Relaxed surfaces of La3SnC (Pm-3m)

Miller indices refer to the conventional cell with roughly a = 5.2 Å. A slab's termination, or an adsorbate's site, needn't be the most stable one. Unless it was free, the lattice is the bulk crystal's, which may come from another functional.

A (100) slab (2 C, 6 La and 2 Sn atoms), relaxed in RPBE with the first 5 atoms held:
10
Lattice="5.2639 0 0 0 5.2639 0 0 0 23.5359" pbc="T T F"
Sn 0 0 10.452
La 2.632 2.632 10.452
La 2.632 0 13.084
La 0 2.632 13.084
C 2.632 2.632 13.084
La 2.632 0 7.771
La 0 2.632 7.771
C 2.632 2.632 7.993
Sn 0 0 15.315
La 2.632 2.632 15.602

A (100) slab (2 C, 6 La and 2 Sn atoms), relaxed in RPBE with the first 5 atoms held:
10
Lattice="5.2639 0 0 0 5.2639 0 0 0 23.5359" pbc="T T F"
La 2.632 0 6.521
La 0 2.632 6.521
C 2.632 2.632 6.743
Sn 0 0 9.202
La 2.632 2.632 9.202
La 2.632 0 11.928
La 0 2.632 11.928
C 2.632 2.632 12.194
Sn 0 0 14.159
La 2.632 2.632 14.549

A (100) slab (2 C, 6 La and 2 Sn atoms), relaxed in RPBE with the first 5 atoms held:
10
Lattice="5.2639 0 0 0 5.2639 0 0 0 23.5359" pbc="T T F"
La 2.632 2.632 6.684
Sn 0 0 6.971
La 2.632 0 9.202
La 0 2.632 9.202
C 2.632 2.632 9.202
La 2.632 2.632 11.931
Sn 0 0 12.053
C 2.632 2.632 14.379
La 2.632 0 14.616
La 0 2.632 14.616

A (100) slab with N added as an adsorbate (2 C, 6 La, 1 N and 2 Sn atoms), relaxed in RPBE with the first 5 atoms held:
11
Lattice="5.2639 0 0 0 5.2639 0 0 0 23.5359" pbc="T T F"
La 2.632 2.632 6.684
Sn 0 0 6.971
La 2.632 0 9.202
La 0 2.632 9.202
C 2.632 2.632 9.202
La 2.631 2.632 11.956
Sn 0 0 12.152
C 2.632 2.632 14.326
La 2.635 0 14.728
La 5.263 2.632 14.728
N 2.634 2.632 15.644

A (100) slab with N added as an adsorbate (2 C, 6 La, 1 N and 2 Sn atoms), relaxed in RPBE with the first 5 atoms held:
11
Lattice="5.2639 0 0 0 5.2639 0 0 0 23.5359" pbc="T T F"
La 2.632 2.632 6.684
Sn 0 0 6.971
La 2.632 0 9.202
La 0 2.632 9.202
C 2.632 2.632 9.202
Sn 5.259 5.259 11.708
La 2.642 2.642 12.072
C 2.664 2.664 14.44
La 2.757 0.023 15.053
La 0.023 2.757 15.053
N 4.941 4.941 15.503
